Relaxed crystal structures

Ba2Fe2O5 (P4/mmm), relaxed in r2SCAN+U:
{"group": "P4/mmm", "cell": {"a": 3.983, "c": 8.133}, "sites": [["Ba", "1a", 0, 0, 0], ["Ba", "1b", 0, 0, 0.5], ["Fe", "2h", 0.5, 0.5, 0.2322], ["O", "1c", 0.5, 0.5, 0], ["O", "4i", 0, 0.5, 0.2706]]}

BaFe2(P2O7)F2 (Pmmn), relaxed in r2SCAN+U:
{"group": "Pmmn", "origin": 2, "cell": {"a": 6.888, "b": 11.848, "c": 4.595}, "sites": [["Ba", "2a", 0.25, 0.25, 0.3913], ["Fe", "4c", 0, 0, 0], ["P", "4e", 0.25, 0.6257, 0.5134], ["O", "2b", 0.25, 0.75, 0.3702], ["O", "4e", 0.25, 0.5476, 0.2521], ["O", "8g", 0.0657, 0.6167, 0.6925], ["F", "4e", 0.25, 0.1135, 0.8688]]}
